Relaxed structures: NbPt2

In NbPt2, every Pt atom was replaced by Cu, Pd or Ir. Each began in the structure of NbPt2, and the atoms and the lattice relaxed within its symmetry.

NbPt2 (I4/mmm), relaxed in BLYP (VASP):
{"group": "I4/mmm", "cell": {"a": 3.483, "c": 8.606}, "sites": [["Nb", "2a", 0, 0, 0], ["Pt", "4e", 0, 0, 0.3387]]}

NbPt2 (I4/mmm), relaxed in rMS-RPBEl (VASP):
{"group": "I4/mmm", "cell": {"a": 3.386, "c": 8.384}, "sites": [["Nb", "2a", 0, 0, 0], ["Pt", "4e", 0, 0, 0.3367]]}

NbPt2 (I4/mmm), relaxed in HSEsol (our DFT code):
{"group": "I4/mmm", "cell": {"a": 3.363, "c": 8.344}, "sites": [["Nb", "2a", 0, 0, 0], ["Pt", "4e", 0, 0, 0.3373]]}

NbPt2 (I4/mmm), relaxed in vdW-DF (SIESTA):
{"group": "I4/mmm", "cell": {"a": 3.455, "c": 8.597}, "sites": [["Nb", "2a", 0, 0, 0], ["Pt", "4e", 0, 0, 0.3383]]}

NbCu2 (I4/mmm), relaxed in r2SCAN (our DFT code):
{"group": "I4/mmm", "cell": {"a": 2.734, "c": 10.997}, "sites": [["Cu", "4e", 0, 0, 0.321], ["Nb", "2a", 0, 0, 0]]}

NbCu2 (I4/mmm), relaxed in PBEsol (our DFT code):
{"group": "I4/mmm", "cell": {"a": 2.714, "c": 10.954}, "sites": [["Cu", "4e", 0, 0, 0.3217], ["Nb", "2a", 0, 0, 0]]}

NbCu2 (I4/mmm), relaxed in rMS-RPBEl (VASP):
{"group": "I4/mmm", "cell": {"a": 2.731, "c": 11.006}, "sites": [["Cu", "4e", 0, 0, 0.3223], ["Nb", "2a", 0, 0, 0]]}

NbCu2 (I4/mmm), relaxed in HSEsol (our DFT code):
{"group": "I4/mmm", "cell": {"a": 2.685, "c": 11.224}, "sites": [["Cu", "4e", 0, 0, 0.322], ["Nb", "2a", 0, 0, 0]]}

NbCu2 (I4/mmm), relaxed in vdW-DF (SIESTA):
{"group": "I4/mmm", "cell": {"a": 2.78, "c": 11.441}, "sites": [["Cu", "4e", 0, 0, 0.3228], ["Nb", "2a", 0, 0, 0]]}

NbPd2 (I4/mmm), relaxed in rMS-RPBEl (VASP):
{"group": "I4/mmm", "cell": {"a": 3.359, "c": 8.412}, "sites": [["Nb", "2a", 0, 0, 0], ["Pd", "4e", 0, 0, 0.3366]]}

NbPd2 (I4/mmm), relaxed in r2SCAN+SOC (our DFT code):
{"group": "I4/mmm", "cell": {"a": 3.365, "c": 8.425}, "sites": [["Nb", "2a", 0, 0, 0], ["Pd", "4e", 0, 0, 0.3366]]}

NbPd2 (I4/mmm), relaxed in HSEsol (our DFT code):
{"group": "I4/mmm", "cell": {"a": 3.335, "c": 8.296}, "sites": [["Nb", "2a", 0, 0, 0], ["Pd", "4e", 0, 0, 0.3366]]}

NbPd2 (I4/mmm), relaxed in HSE06 (our DFT code):
{"group": "I4/mmm", "cell": {"a": 3.361, "c": 8.368}, "sites": [["Nb", "2a", 0, 0, 0], ["Pd", "4e", 0, 0, 0.337]]}

NbPd2 (I4/mmm), relaxed in vdW-DF (SIESTA):
{"group": "I4/mmm", "cell": {"a": 3.422, "c": 8.617}, "sites": [["Nb", "2a", 0, 0, 0], ["Pd", "4e", 0, 0, 0.3372]]}

NbIr2 (I4/mmm), unstable to distortion according to a learned potential, relaxed in BLYP (VASP):
{"group": "I4/mmm", "cell": {"a": 3.432, "c": 8.588}, "sites": [["Ir", "4e", 0, 0, 0.3407], ["Nb", "2a", 0, 0, 0]]}

NbIr2 (I4/mmm), unstable to distortion according to a learned potential, relaxed in rMS-RPBEl (VASP):
{"group": "I4/mmm", "cell": {"a": 3.347, "c": 8.344}, "sites": [["Ir", "4e", 0, 0, 0.3379], ["Nb", "2a", 0, 0, 0]]}

NbIr2 (I4/mmm), unstable to distortion according to a learned potential, relaxed in r2SCAN+SOC (our DFT code):
{"group": "I4/mmm", "cell": {"a": 3.355, "c": 8.408}, "sites": [["Ir", "4e", 0, 0, 0.3384], ["Nb", "2a", 0, 0, 0]]}

NbIr2 (I4/mmm), unstable to distortion according to a learned potential, relaxed in HSEsol (our DFT code):
{"group": "I4/mmm", "cell": {"a": 3.303, "c": 8.387}, "sites": [["Ir", "4e", 0, 0, 0.3399], ["Nb", "2a", 0, 0, 0]]}

NbIr2 (I4/mmm), unstable to distortion according to a learned potential, relaxed in HSE06 (our DFT code) (doubtful: it relaxed to a cell whose proportions differ from the given one's by over 8%):
{"group": "I4/mmm", "cell": {"a": 3.243, "c": 8.965}, "sites": [["Ir", "4e", 0, 0, 0.3485], ["Nb", "2a", 0, 0, 0]]}

NbIr2 (I4/mmm), unstable to distortion according to a learned potential, relaxed in vdW-DF (SIESTA):
{"group": "I4/mmm", "cell": {"a": 3.39, "c": 8.65}, "sites": [["Ir", "4e", 0, 0, 0.341], ["Nb", "2a", 0, 0, 0]]}

NbCu2 (I4/mmm), held on the lattice of NbPt2, relaxed in r2SCAN (our DFT code):
{"group": "I4/mmm", "cell": {"a": 3.4, "c": 8.425}, "sites": [["Cu", "4e", 0, 0, 0.3246], ["Nb", "2a", 0, 0, 0]]}

NbCu2 (I4/mmm), held on the lattice of NbPt2, relaxed in PBEsol (our DFT code):
{"group": "I4/mmm", "cell": {"a": 3.379, "c": 8.381}, "sites": [["Cu", "4e", 0, 0, 0.3254], ["Nb", "2a", 0, 0, 0]]}

NbCu2 (I4/mmm), held on the lattice of NbPt2, relaxed in rMS-RPBEl (VASP):
{"group": "I4/mmm", "cell": {"a": 3.387, "c": 8.383}, "sites": [["Cu", "4e", 0, 0, 0.3246], ["Nb", "2a", 0, 0, 0]]}

NbCu2 (I4/mmm), held on the lattice of NbPt2, relaxed in r2SCAN+SOC (our DFT code):
{"group": "I4/mmm", "cell": {"a": 3.399, "c": 8.417}, "sites": [["Cu", "4e", 0, 0, 0.3247], ["Nb", "2a", 0, 0, 0]]}

NbCu2 (I4/mmm), held on the lattice of NbPt2, relaxed in HSEsol (our DFT code):
{"group": "I4/mmm", "cell": {"a": 3.363, "c": 8.342}, "sites": [["Cu", "4e", 0, 0, 0.3255], ["Nb", "2a", 0, 0, 0]]}

NbCu2 (I4/mmm), held on the lattice of NbPt2, relaxed in HSE06 (our DFT code):
{"group": "I4/mmm", "cell": {"a": 3.385, "c": 8.401}, "sites": [["Cu", "4e", 0, 0, 0.3259], ["Nb", "2a", 0, 0, 0]]}

NbCu2 (I4/mmm), held on the lattice of NbPt2, relaxed in vdW-DF (SIESTA):
{"group": "I4/mmm", "cell": {"a": 3.455, "c": 8.597}, "sites": [["Cu", "4e", 0, 0, 0.3279], ["Nb", "2a", 0, 0, 0]]}
